Relaxed structures from a DFT study of SiCl3CH3 adsorbed on Si-terminated TiSi(210) (axes b < c < a)

They can include metastable forms and reference structures, such as a clean host or a free molecule. Learned potentials proposed many of the starting structures, and made any amorphous part.

A slab (CCl3H3Si33Ti32), relaxed in rev-vdW-DF2 with the first 36 atoms held:
72
Lattice="10.9641 0 0 -4.5495 8.8918 0 0 0 27.5" pbc="T T F"
Si -0.157 1.901 6
Si 4.657 3.206 6
Si -2.432 6.347 6
Si 2.382 7.652 6
Ti 2.087 3.151 6.142
Ti 6.984 4.295 6.142
Ti -0.188 7.597 6.142
Ti 4.709 8.741 6.142
Ti 1.447 0.019 6.636
Ti 6.344 1.162 6.636
Ti -0.828 4.465 6.636
Ti 4.069 5.608 6.636
Si 3.774 1.107 6.778
Si 8.588 2.413 6.778
Si 1.499 5.553 6.778
Si 6.313 6.859 6.778
Si 8.401 0.67 8.426
Si 2.251 1.975 8.426
Si 6.126 5.116 8.426
Si -0.024 6.421 8.426
Ti -0.319 1.92 8.568
Ti 4.578 3.064 8.568
Ti -2.594 6.366 8.568
Ti 2.303 7.51 8.568
Ti 7.73 3.234 9.062
Ti 1.663 4.377 9.062
Ti 5.455 7.68 9.062
Ti -0.612 8.823 9.062
Si 6.182 1.181 9.204
Si -0.907 4.322 9.204
Si 3.907 5.627 9.204
Si -3.182 8.768 9.204
Si -0.155 0.744 10.852
Si 3.72 3.885 10.852
Si -2.43 5.19 10.852
Si 1.445 8.331 10.852
Ti 8.228 0.7 11.035
Ti 2.172 1.821 11.036
Ti 5.956 5.143 11.045
Ti -0.101 6.268 11.037
Ti 5.321 2 11.504
Ti -0.748 3.14 11.5
Ti 3.043 6.447 11.51
Ti -3.026 7.586 11.508
Si 1.52 4.345 11.62
Si 5.343 7.588 11.63
Si -0.756 8.789 11.622
Si 7.622 3.132 11.656
Ti -2.494 5.087 13.35
Ti 1.307 8.362 13.349
Ti -0.212 0.633 13.361
Ti 3.588 3.926 13.351
Si 1.312 2.729 13.521
Si 6.173 3.922 13.53
Si -0.968 7.171 13.526
Si 3.896 8.374 13.506
Ti 2.928 0.822 13.76
Ti 0.669 5.279 13.756
Ti 5.589 6.353 13.77
Ti 7.866 1.913 13.873
Si -0.927 3.21 14.144
Si 5.201 1.841 14.155
Si 2.961 6.293 14.191
Si -3.209 7.622 14.183
Cl 7.6 1.591 16.543
Cl -0.169 0.676 17.045
H -0.986 4.024 16.952
Si 9.279 1.832 17.792
C -1.235 3.614 17.943
H -2.082 4.176 18.362
H -0.366 3.72 18.608
Cl 8.693 1.059 19.6

A slab (CCl3H3Si33Ti32), relaxed in rev-vdW-DF2 with the first 36 atoms held:
72
Lattice="10.9641 0 0 -4.5495 8.8918 0 0 0 27.5" pbc="T T F"
Si -0.157 1.901 6
Si 4.657 3.206 6
Si -2.432 6.347 6
Si 2.382 7.652 6
Ti 2.087 3.151 6.142
Ti 6.984 4.295 6.142
Ti -0.188 7.597 6.142
Ti 4.709 8.741 6.142
Ti 1.447 0.019 6.636
Ti 6.344 1.162 6.636
Ti -0.828 4.465 6.636
Ti 4.069 5.608 6.636
Si 3.774 1.107 6.778
Si 8.588 2.413 6.778
Si 1.499 5.553 6.778
Si 6.313 6.859 6.778
Si 8.401 0.67 8.426
Si 2.251 1.975 8.426
Si 6.126 5.116 8.426
Si -0.024 6.421 8.426
Ti -0.319 1.92 8.568
Ti 4.578 3.064 8.568
Ti -2.594 6.366 8.568
Ti 2.303 7.51 8.568
Ti 7.73 3.234 9.062
Ti 1.663 4.377 9.062
Ti 5.455 7.68 9.062
Ti -0.612 8.823 9.062
Si 6.182 1.181 9.204
Si -0.907 4.322 9.204
Si 3.907 5.627 9.204
Si -3.182 8.768 9.204
Si -0.155 0.744 10.852
Si 3.72 3.885 10.852
Si -2.43 5.19 10.852
Si 1.445 8.331 10.852
Ti 8.23 0.697 11.045
Ti 2.174 1.822 11.037
Ti 5.953 5.146 11.035
Ti -0.102 6.266 11.036
Ti 5.317 2.001 11.51
Ti -0.751 3.14 11.508
Ti 3.047 6.445 11.504
Ti -3.023 7.586 11.5
Si 7.618 3.142 11.63
Si 1.518 4.343 11.622
Si -0.755 8.79 11.62
Si 5.348 7.578 11.656
Ti -0.219 0.641 13.35
Ti 3.582 3.916 13.349
Ti -2.486 5.079 13.362
Ti 1.313 8.372 13.352
Si 1.308 2.725 13.526
Si 6.171 3.928 13.506
Si -0.962 7.175 13.521
Si 3.899 8.368 13.53
Ti 2.944 0.833 13.756
Ti 7.864 1.907 13.77
Ti 0.653 5.267 13.76
Ti 5.591 6.358 13.873
Si -3.201 7.656 14.144
Si 5.236 1.847 14.191
Si -0.934 3.175 14.182
Si 2.927 6.287 14.156
Cl 5.329 6.041 16.545
Cl -2.444 5.105 17.036
H -3.236 8.456 16.952
Si 7.013 6.268 17.789
C -3.487 8.046 17.943
H -4.328 8.616 18.364
H -2.615 8.144 18.606
Cl 6.427 5.495 19.597

A slab (CCl3H3Si33Ti32), relaxed in rev-vdW-DF2 with the first 36 atoms held:
72
Lattice="10.9641 0 0 -4.5495 8.8918 0 0 0 27.5" pbc="T T F"
Si -0.157 1.901 6
Si 4.657 3.206 6
Si -2.432 6.347 6
Si 2.382 7.652 6
Ti 2.087 3.151 6.142
Ti 6.984 4.295 6.142
Ti -0.188 7.597 6.142
Ti 4.709 8.741 6.142
Ti 1.447 0.019 6.636
Ti 6.344 1.162 6.636
Ti -0.828 4.465 6.636
Ti 4.069 5.608 6.636
Si 3.774 1.107 6.778
Si 8.588 2.413 6.778
Si 1.499 5.553 6.778
Si 6.313 6.859 6.778
Si 8.401 0.67 8.426
Si 2.251 1.975 8.426
Si 6.126 5.116 8.426
Si -0.024 6.421 8.426
Ti -0.319 1.92 8.568
Ti 4.578 3.064 8.568
Ti -2.594 6.366 8.568
Ti 2.303 7.51 8.568
Ti 7.73 3.234 9.062
Ti 1.663 4.377 9.062
Ti 5.455 7.68 9.062
Ti -0.612 8.823 9.062
Si 6.182 1.181 9.204
Si -0.907 4.322 9.204
Si 3.907 5.627 9.204
Si -3.182 8.768 9.204
Si -0.155 0.744 10.852
Si 3.72 3.885 10.852
Si -2.43 5.19 10.852
Si 1.445 8.331 10.852
Ti 8.23 0.697 11.045
Ti 2.173 1.822 11.038
Ti 5.953 5.146 11.035
Ti -0.102 6.267 11.036
Ti 5.317 2.001 11.508
Ti -0.752 3.141 11.511
Ti 3.048 6.448 11.499
Ti -3.023 7.586 11.504
Si 7.617 3.142 11.627
Si 1.519 4.343 11.622
Si -0.755 8.791 11.621
Si 5.349 7.578 11.657
Ti 1.313 8.37 13.347
Ti -0.218 0.64 13.354
Ti 3.581 3.913 13.359
Ti -2.487 5.08 13.35
Si 1.303 2.726 13.53
Si 6.17 3.925 13.505
Si -0.966 7.176 13.521
Si 3.9 8.372 13.531
Ti 2.941 0.831 13.76
Ti 7.864 1.911 13.769
Ti 0.65 5.271 13.755
Ti 5.587 6.355 13.874
Si 2.93 6.29 14.137
Si 5.238 1.84 14.182
Si -0.94 3.187 14.193
Si -3.199 7.654 14.163
Cl 5.857 6.093 16.564
H 2.62 7.24 16.844
Cl 3.37 3.88 17.1
Si 4.208 5.619 17.783
C 3.019 7.028 17.848
H 3.528 7.924 18.231
H 2.185 6.773 18.518
Cl 5.027 5.26 19.63

A slab (CCl3H3Si33Ti32), relaxed in rev-vdW-DF2 with the first 36 atoms held:
72
Lattice="10.9641 0 0 -4.5495 8.8918 0 0 0 27.5" pbc="T T F"
Si -0.157 1.901 6
Si 4.657 3.206 6
Si -2.432 6.347 6
Si 2.382 7.652 6
Ti 2.087 3.151 6.142
Ti 6.984 4.295 6.142
Ti -0.188 7.597 6.142
Ti 4.709 8.741 6.142
Ti 1.447 0.019 6.636
Ti 6.344 1.162 6.636
Ti -0.828 4.465 6.636
Ti 4.069 5.608 6.636
Si 3.774 1.107 6.778
Si 8.588 2.413 6.778
Si 1.499 5.553 6.778
Si 6.313 6.859 6.778
Si 8.401 0.67 8.426
Si 2.251 1.975 8.426
Si 6.126 5.116 8.426
Si -0.024 6.421 8.426
Ti -0.319 1.92 8.568
Ti 4.578 3.064 8.568
Ti -2.594 6.366 8.568
Ti 2.303 7.51 8.568
Ti 7.73 3.234 9.062
Ti 1.663 4.377 9.062
Ti 5.455 7.68 9.062
Ti -0.612 8.823 9.062
Si 6.182 1.181 9.204
Si -0.907 4.322 9.204
Si 3.907 5.627 9.204
Si -3.182 8.768 9.204
Si -0.155 0.744 10.852
Si 3.72 3.885 10.852
Si -2.43 5.19 10.852
Si 1.445 8.331 10.852
Ti 8.23 0.695 11.035
Ti 2.174 1.821 11.046
Ti 5.956 5.141 11.037
Ti -0.1 6.263 11.036
Ti 5.317 1.996 11.513
Ti -0.744 3.143 11.498
Ti 3.043 6.446 11.505
Ti -3.022 7.585 11.507
Si 7.619 3.137 11.624
Si 5.347 7.582 11.622
Si -0.753 8.785 11.626
Si 1.518 4.351 11.656
Ti -0.205 0.619 13.347
Ti 3.598 3.9 13.355
Ti -2.491 5.066 13.358
Ti 1.321 8.354 13.35
Si 1.315 2.713 13.532
Si 6.179 3.91 13.529
Si -0.963 7.155 13.507
Si 3.911 8.358 13.52
Ti 2.944 0.816 13.769
Ti 7.86 1.89 13.755
Ti 5.601 6.346 13.759
Ti 0.667 5.259 13.876
Si -0.944 3.146 14.135
Si 5.24 1.825 14.194
Si 2.991 6.271 14.164
Si -3.203 7.624 14.181
Cl 0.622 5.627 16.565
H -0.373 2.343 16.848
Cl 8.325 4.938 17.087
Si -0.744 4.584 17.779
C -0.316 2.791 17.852
H 0.704 2.67 18.244
H -1.022 2.273 18.516
Cl -0.555 5.461 19.625

A slab (CCl3H3Si33Ti32), relaxed in rev-vdW-DF2 with the first 36 atoms held:
72
Lattice="10.9641 0 0 -4.5495 8.8918 0 0 0 27.5" pbc="T T F"
Si -0.157 1.901 6
Si 4.657 3.206 6
Si -2.432 6.347 6
Si 2.382 7.652 6
Ti 2.087 3.151 6.142
Ti 6.984 4.295 6.142
Ti -0.188 7.597 6.142
Ti 4.709 8.741 6.142
Ti 1.447 0.019 6.636
Ti 6.344 1.162 6.636
Ti -0.828 4.465 6.636
Ti 4.069 5.608 6.636
Si 3.774 1.107 6.778
Si 8.588 2.413 6.778
Si 1.499 5.553 6.778
Si 6.313 6.859 6.778
Si 8.401 0.67 8.426
Si 2.251 1.975 8.426
Si 6.126 5.116 8.426
Si -0.024 6.421 8.426
Ti -0.319 1.92 8.568
Ti 4.578 3.064 8.568
Ti -2.594 6.366 8.568
Ti 2.303 7.51 8.568
Ti 7.73 3.234 9.062
Ti 1.663 4.377 9.062
Ti 5.455 7.68 9.062
Ti -0.612 8.823 9.062
Si 6.182 1.181 9.204
Si -0.907 4.322 9.204
Si 3.907 5.627 9.204
Si -3.182 8.768 9.204
Si -0.155 0.744 10.852
Si 3.72 3.885 10.852
Si -2.43 5.19 10.852
Si 1.445 8.331 10.852
Ti 8.228 0.699 11.038
Ti 2.172 1.821 11.035
Ti 5.955 5.143 11.046
Ti -0.102 6.268 11.038
Ti 5.32 2 11.499
Ti -0.748 3.141 11.504
Ti 3.042 6.448 11.511
Ti -3.027 7.587 11.512
Si 1.521 4.346 11.621
Si 5.342 7.589 11.631
Si -0.757 8.79 11.623
Si 7.622 3.132 11.656
Ti 3.589 3.925 13.349
Ti -2.491 5.082 13.35
Ti 1.307 8.362 13.349
Ti -0.213 0.636 13.352
Si 1.313 2.73 13.518
Si 6.175 3.923 13.537
Si -0.971 7.171 13.529
Si 3.896 8.378 13.519
Ti 2.929 0.824 13.761
Ti 0.668 5.278 13.76
Ti 5.589 6.356 13.774
Ti 7.865 1.916 13.867
Si 5.204 1.839 14.148
Si -0.919 3.204 14.158
Si 2.961 6.292 14.191
Si -3.215 7.631 14.193
H 8.213 5.079 16.426
Cl 7.901 1.557 16.588
C 8.435 4.674 17.426
Cl 5.397 3.624 17.463
H -1.465 4.403 17.472
Si 7.375 3.208 17.777
H -2.741 5.452 18.174
Cl 7.624 2.539 19.698
